Relaxed surfaces of Bi5Ru2O12 (C2/m)

Miller indices refer to the conventional cell with roughly a = 12.9 Å, b = 6.0 Å, c = 7.6 Å, beta = 107.1°. A slab's termination, or an adsorbate's site, needn't be the most stable one. Unless it was free, the lattice is the bulk crystal's, which may come from another functional.

A (11-2) slab with OH added as an adsorbate (20 Bi, 1 H, 49 O and 8 Ru atoms, net moment 3 μB), relaxed in r2SCAN with the first 38 atoms held:
78
Lattice="7.0513 0 0 0.0337 12.1679 0 0 0 26.4067" pbc="T T F"
O 1.503 2.499 6.033
O 6.071 1.498 6.093
O 1.79 11.992 6.143
O 5.253 5.838 6.687
Ru 0.5 0.867 6.832
O 2.339 7.626 6.882
Bi 4.885 3.788 7.092
Bi 0.809 6.098 7.131
Bi 4.487 7.714 7.27
Bi 1.227 9.676 7.264
O 6.582 11.439 7.331
Bi 4.374 12.023 7.271
O 2.677 4.53 7.535
Ru 1.647 2.798 7.83
O 3.354 10.168 7.935
O 6.963 3.848 8.016
O 6.856 7.909 7.996
O 3.398 1.799 8.057
O 0.694 1.244 8.615
O 3.98 6.804 9.132
O 4.682 4.031 9.302
O 1.195 5.993 9.309
O 1.108 9.944 9.396
O 4.724 12.086 9.419
Ru 2.993 5.105 9.475
O 2.001 3.41 9.748
Bi 3.187 10.357 10.249
Bi 3.673 1.789 10.329
Bi 6.72 4.116 10.289
Bi 0.356 7.902 10.277
Bi 6.954 12.142 10.473
O 2.16 0.184 10.93
O 5.16 8.868 10.882
O 6.169 1.937 11.045
O 5.878 6.173 11.125
Ru 4.16 7.115 11.125
O 2.502 8.149 11.112
O 3.178 5.422 11.479
O 6.382 11.12 12.447
O 3.717 10.34 12.743
O 0.028 8.41 12.798
Ru 5.41 9.394 12.796
O 3.327 2.374 12.9
O 0.395 4.127 13.009
O 4.433 7.659 13.033
Bi 2.814 0.275 13.53
Bi 5.877 2.614 13.544
Bi 2.545 4.312 13.617
Bi 6.385 6.201 13.695
Bi 2.195 8.595 13.651
O 0.533 0.996 14
Ru 6.597 11.463 14.379
O 4.918 0.36 14.52
O 4.965 4.484 14.51
O 1.477 6.545 14.509
O 1.261 10.566 14.536
O 5.597 9.769 14.772
O 1.887 3.205 15.54
O 2.587 0.536 15.797
O 6.244 2.531 15.798
O 2.772 8.766 15.815
Ru 0.9 1.611 15.948
O 6.18 6.649 15.873
O 6.957 12.068 16.261
Bi 5.378 4.521 16.681
Bi 1.238 6.857 16.669
Bi 5.112 8.881 16.69
Bi 1.763 10.462 16.748
Bi 4.623 0.682 16.758
O 3.156 5.337 16.807
O 0.176 9.05 17.116
O 4.277 10.777 17.244
O 3.917 2.893 17.445
O 0.613 4.846 17.432
Ru 2.265 3.823 17.497
O 1.233 2.129 17.664
O 2.408 4.096 19.375
H 1.564 4.461 19.672

A (11-2) slab with OH added as an adsorbate (20 Bi, 1 H, 49 O and 8 Ru atoms, net moment 1 μB), relaxed in r2SCAN with the first 38 atoms held:
78
Lattice="7.0513 0 0 0.0337 12.1679 0 0 0 26.4067" pbc="T T F"
O 1.503 2.499 6.033
O 6.071 1.498 6.093
O 1.79 11.992 6.143
O 5.253 5.838 6.687
Ru 0.5 0.867 6.832
O 2.339 7.626 6.882
Bi 4.885 3.788 7.092
Bi 0.809 6.098 7.131
Bi 4.487 7.714 7.27
Bi 1.227 9.676 7.264
O 6.582 11.439 7.331
Bi 4.374 12.023 7.271
O 2.677 4.53 7.535
Ru 1.647 2.798 7.83
O 3.354 10.168 7.935
O 6.963 3.848 8.016
O 6.856 7.909 7.996
O 3.398 1.799 8.057
O 0.694 1.244 8.615
O 3.98 6.804 9.132
O 4.682 4.031 9.302
O 1.195 5.993 9.309
O 1.108 9.944 9.396
O 4.724 12.086 9.419
Ru 2.993 5.105 9.475
O 2.001 3.41 9.748
Bi 3.187 10.357 10.249
Bi 3.673 1.789 10.329
Bi 6.72 4.116 10.289
Bi 0.356 7.902 10.277
Bi 6.954 12.142 10.473
O 2.16 0.184 10.93
O 5.16 8.868 10.882
O 6.169 1.937 11.045
O 5.878 6.173 11.125
Ru 4.16 7.115 11.125
O 2.502 8.149 11.112
O 3.178 5.422 11.479
O 6.398 11.118 12.464
O 0.034 8.39 12.755
Ru 5.418 9.387 12.794
O 3.737 10.354 12.773
O 3.404 2.433 12.865
O 0.357 4.175 13.003
O 4.427 7.662 13.019
Bi 2.652 4.384 13.456
Bi 2.836 0.228 13.646
Bi 5.888 2.559 13.584
Bi 2.152 8.629 13.612
Bi 6.43 6.147 13.698
O 0.533 0.948 14.135
Ru 6.658 11.392 14.42
O 4.897 4.423 14.5
O 1.443 6.609 14.491
O 1.324 10.578 14.463
O 4.93 0.281 14.583
O 5.651 9.68 14.765
O 1.8 3.111 15.302
O 2.706 8.639 15.823
O 2.645 0.544 15.854
O 6.167 2.517 15.859
O 6.255 6.321 15.978
Ru 0.88 1.532 16.076
O 6.919 11.982 16.314
O 3.044 5.054 16.574
Bi 5.236 4.484 16.657
Bi 1.368 6.863 16.693
Bi 5.115 8.762 16.659
Bi 4.692 0.566 16.785
Ru 2.034 3.463 17.085
O 0.191 8.85 17.059
Bi 1.905 10.206 17.077
O 4.353 10.672 17.173
O 3.524 2.82 17.798
O 0.804 4.493 17.822
O 1.04 1.806 17.872
O 2.697 8.596 18.411
H 2.496 8.679 19.348

A (11-2) slab with OH added as an adsorbate (20 Bi, 1 H, 49 O and 8 Ru atoms, net moment 1.3 μB), relaxed in r2SCAN with the first 38 atoms held:
78
Lattice="7.0513 0 0 0.0337 12.1679 0 0 0 26.4067" pbc="T T F"
O 1.503 2.499 6.033
O 6.071 1.498 6.093
O 1.79 11.992 6.143
O 5.253 5.838 6.687
Ru 0.5 0.867 6.832
O 2.339 7.626 6.882
Bi 4.885 3.788 7.092
Bi 0.809 6.098 7.131
Bi 4.487 7.714 7.27
Bi 1.227 9.676 7.264
O 6.582 11.439 7.331
Bi 4.374 12.023 7.271
O 2.677 4.53 7.535
Ru 1.647 2.798 7.83
O 3.354 10.168 7.935
O 6.963 3.848 8.016
O 6.856 7.909 7.996
O 3.398 1.799 8.057
O 0.694 1.244 8.615
O 3.98 6.804 9.132
O 4.682 4.031 9.302
O 1.195 5.993 9.309
O 1.108 9.944 9.396
O 4.724 12.086 9.419
Ru 2.993 5.105 9.475
O 2.001 3.41 9.748
Bi 3.187 10.357 10.249
Bi 3.673 1.789 10.329
Bi 6.72 4.116 10.289
Bi 0.356 7.902 10.277
Bi 6.954 12.142 10.473
O 2.16 0.184 10.93
O 5.16 8.868 10.882
O 6.169 1.937 11.045
O 5.878 6.173 11.125
Ru 4.16 7.115 11.125
O 2.502 8.149 11.112
O 3.178 5.422 11.479
O 6.53 11.131 12.527
O 3.765 10.399 12.724
O 0.048 8.418 12.774
Ru 5.443 9.414 12.773
O 3.476 2.497 12.922
O 0.494 4.362 12.888
O 4.403 7.665 13.013
Bi 5.751 2.607 13.53
Bi 2.607 4.465 13.51
Bi 2.986 0.264 13.607
Bi 6.466 6.186 13.638
Bi 2.203 8.693 13.59
O 0.635 1.108 13.858
O 5.056 0.541 14.29
Ru 6.731 11.668 14.411
O 5.016 4.536 14.483
O 1.545 6.691 14.479
O 1.327 10.62 14.604
O 5.652 10.01 14.717
O 1.807 3.084 15.444
O 2.52 0.39 15.786
Ru 0.763 1.366 15.822
O 6.097 2.452 15.787
O 2.878 8.774 15.825
O 6.453 6.292 16.009
O 6.828 11.916 16.413
O 3.202 5.092 16.461
Bi 5.227 8.917 16.502
Bi 5.379 4.47 16.609
Bi 1.421 6.951 16.622
Bi 1.909 10.503 16.775
O 0.345 8.893 16.897
Ru 2.188 3.621 17.169
Bi 4.931 0.527 17.381
O 4.393 10.637 17.394
O 1.076 1.96 17.547
O 3.597 2.993 18
O 1.019 4.667 17.952
O 6.032 0.361 19.136
H 6.75 1.009 19.126

A (11-2) slab with OH added as an adsorbate (20 Bi, 1 H, 49 O and 8 Ru atoms, net moment 2.9 μB), relaxed in r2SCAN with the first 38 atoms held:
78
Lattice="7.0513 0 0 0.0337 12.1679 0 0 0 26.4067" pbc="T T F"
O 1.503 2.499 6.033
O 6.071 1.498 6.093
O 1.79 11.992 6.143
O 5.253 5.838 6.687
Ru 0.5 0.867 6.832
O 2.339 7.626 6.882
Bi 4.885 3.788 7.092
Bi 0.809 6.098 7.131
Bi 4.487 7.714 7.27
Bi 1.227 9.676 7.264
O 6.582 11.439 7.331
Bi 4.374 12.023 7.271
O 2.677 4.53 7.535
Ru 1.647 2.798 7.83
O 3.354 10.168 7.935
O 6.963 3.848 8.016
O 6.856 7.909 7.996
O 3.398 1.799 8.057
O 0.694 1.244 8.615
O 3.98 6.804 9.132
O 4.682 4.031 9.302
O 1.195 5.993 9.309
O 1.108 9.944 9.396
O 4.724 12.086 9.419
Ru 2.993 5.105 9.475
O 2.001 3.41 9.748
Bi 3.187 10.357 10.249
Bi 3.673 1.789 10.329
Bi 6.72 4.116 10.289
Bi 0.356 7.902 10.277
Bi 6.954 12.142 10.473
O 2.16 0.184 10.93
O 5.16 8.868 10.882
O 6.169 1.937 11.045
O 5.878 6.173 11.125
Ru 4.16 7.115 11.125
O 2.502 8.149 11.112
O 3.178 5.422 11.479
O 6.373 11.117 12.44
O 3.706 10.33 12.739
O 0.026 8.405 12.795
Ru 5.4 9.39 12.793
O 3.281 2.35 12.932
O 4.429 7.652 13.034
O 0.358 4.119 13.069
Bi 2.775 0.268 13.535
Bi 5.874 2.596 13.548
Bi 2.534 4.249 13.735
Bi 6.371 6.18 13.663
Bi 2.181 8.587 13.651
O 0.51 0.973 14.003
Ru 6.58 11.451 14.377
O 4.89 0.336 14.524
O 4.919 4.49 14.492
O 1.443 6.563 14.546
O 1.239 10.545 14.553
O 5.57 9.753 14.775
O 2.019 3.205 15.64
O 2.558 0.512 15.821
O 6.267 2.572 15.781
O 2.767 8.781 15.832
O 6.122 6.591 15.9
Ru 0.93 1.64 15.952
O 6.908 12.044 16.263
Bi 4.654 0.601 16.738
Bi 5.431 4.549 16.658
Bi 1.198 6.877 16.682
Bi 5.058 8.862 16.668
Bi 1.697 10.467 16.75
O 3.067 5.258 17.007
O 0.147 9.01 17.069
O 4.306 10.774 17.268
O 0.495 4.888 17.413
O 1.209 2.216 17.69
Ru 2.128 3.879 17.787
O 3.918 2.865 17.996
H 4.083 2.866 18.948
O 2.096 4.1 19.486

A (11-2) slab (20 Bi, 48 O and 8 Ru atoms), relaxed in r2SCAN with the first 38 atoms held:
76
Lattice="7.0513 0 0 0.0337 12.1679 0 0 0 26.4067" pbc="T T F"
O 1.503 2.499 6.033
O 6.071 1.498 6.093
O 1.79 11.992 6.143
O 5.253 5.838 6.687
Ru 0.5 0.867 6.832
O 2.339 7.626 6.882
Bi 4.885 3.788 7.092
Bi 0.809 6.098 7.131
Bi 4.487 7.714 7.27
Bi 1.227 9.676 7.264
O 6.582 11.439 7.331
Bi 4.374 12.023 7.271
O 2.677 4.53 7.535
Ru 1.647 2.798 7.83
O 3.354 10.168 7.935
O 6.963 3.848 8.016
O 6.856 7.909 7.996
O 3.398 1.799 8.057
O 0.694 1.244 8.615
O 3.98 6.804 9.132
O 4.682 4.031 9.302
O 1.195 5.993 9.309
O 1.108 9.944 9.396
O 4.724 12.086 9.419
Ru 2.993 5.105 9.475
O 2.001 3.41 9.748
Bi 3.187 10.357 10.249
Bi 3.673 1.789 10.329
Bi 6.72 4.116 10.289
Bi 0.356 7.902 10.277
Bi 6.954 12.142 10.473
O 2.16 0.184 10.93
O 5.16 8.868 10.882
O 6.169 1.937 11.045
O 5.878 6.173 11.125
Ru 4.16 7.115 11.125
O 2.502 8.149 11.112
O 3.178 5.422 11.479
O 6.405 11.091 12.426
O 0.037 8.367 12.804
Ru 5.423 9.404 12.784
O 3.714 10.331 12.766
O 3.325 2.398 12.899
O 0.365 4.139 13
O 4.43 7.647 13.029
Bi 2.582 4.37 13.491
Bi 2.808 0.269 13.568
Bi 5.876 2.583 13.571
Bi 2.183 8.623 13.607
Bi 6.392 6.198 13.674
O 0.492 0.967 14.084
Ru 6.59 11.429 14.416
O 4.891 4.443 14.528
O 1.448 6.567 14.501
O 4.863 0.34 14.58
O 1.338 10.543 14.586
O 5.619 9.727 14.782
O 1.785 3.249 15.468
O 2.567 0.594 15.839
O 6.202 2.528 15.851
O 6.196 6.54 15.932
O 2.731 8.638 15.916
Ru 0.829 1.575 16.034
O 6.936 12.056 16.344
Bi 1.371 6.923 16.634
Bi 5.226 4.63 16.655
O 3.166 5.335 16.672
Bi 5.146 8.832 16.666
Bi 4.628 0.621 16.772
Bi 1.759 10.457 16.752
O 0.216 8.984 17.086
Ru 2.134 3.686 17.247
O 4.312 10.742 17.179
O 1.154 1.98 17.807
O 3.701 3.015 17.786
O 0.938 4.721 17.997

A (11-2) slab with OH added as an adsorbate (20 Bi, 1 H, 49 O and 8 Ru atoms, net moment 3 μB), relaxed in HSE06+D4 with the first 38 atoms held:
78
Lattice="7.0513 0 0 0.0337 12.1679 0 0 0 26.4067" pbc="T T F"
O 1.503 2.499 6.033
O 6.071 1.498 6.093
O 1.79 11.992 6.143
O 5.253 5.838 6.687
Ru 0.5 0.867 6.832
O 2.339 7.626 6.882
Bi 4.885 3.788 7.092
Bi 0.809 6.098 7.131
Bi 4.487 7.714 7.27
Bi 1.227 9.676 7.264
O 6.582 11.439 7.331
Bi 4.374 12.023 7.271
O 2.677 4.53 7.535
Ru 1.647 2.798 7.83
O 3.354 10.168 7.935
O 6.963 3.848 8.016
O 6.856 7.909 7.996
O 3.398 1.799 8.057
O 0.694 1.244 8.615
O 3.98 6.804 9.132
O 4.682 4.031 9.302
O 1.195 5.993 9.309
O 1.108 9.944 9.396
O 4.724 12.086 9.419
Ru 2.993 5.105 9.475
O 2.001 3.41 9.748
Bi 3.187 10.357 10.249
Bi 3.673 1.789 10.329
Bi 6.72 4.116 10.289
Bi 0.356 7.902 10.277
Bi 6.954 12.142 10.473
O 2.16 0.184 10.93
O 5.16 8.868 10.882
O 6.169 1.937 11.045
O 5.878 6.173 11.125
Ru 4.16 7.115 11.125
O 2.502 8.149 11.112
O 3.178 5.422 11.479
O 6.354 11.085 12.394
O 3.74 10.329 12.697
O 3.297 2.38 12.843
O 7.068 8.437 12.759
Ru 5.401 9.394 12.753
O 0.426 4.12 12.941
O 4.447 7.681 13.028
Bi 2.816 0.313 13.493
Bi 5.929 2.636 13.509
Bi 2.547 4.31 13.541
Bi 2.182 8.604 13.626
Bi 6.389 6.22 13.659
O 0.557 1.022 13.947
Ru 6.613 11.498 14.321
O 5.024 4.498 14.447
O 4.941 0.366 14.466
O 1.468 6.57 14.453
O 1.243 10.591 14.474
O 5.598 9.784 14.677
O 1.89 3.19 15.43
O 2.596 0.566 15.726
O 6.284 2.55 15.732
O 6.184 6.657 15.804
O 2.731 8.783 15.756
Ru 0.916 1.623 15.894
O 6.982 12.11 16.2
Bi 5.393 4.544 16.594
Bi 1.238 6.829 16.595
Bi 5.119 8.916 16.587
Bi 4.637 0.668 16.674
O 3.13 5.355 16.674
Bi 1.723 10.461 16.669
O 0.143 9.099 17.042
O 4.31 10.792 17.142
O 3.892 2.91 17.306
Ru 2.28 3.833 17.337
O 0.601 4.819 17.26
O 1.226 2.108 17.597
O 2.423 4.189 19.191
H 1.568 4.514 19.49
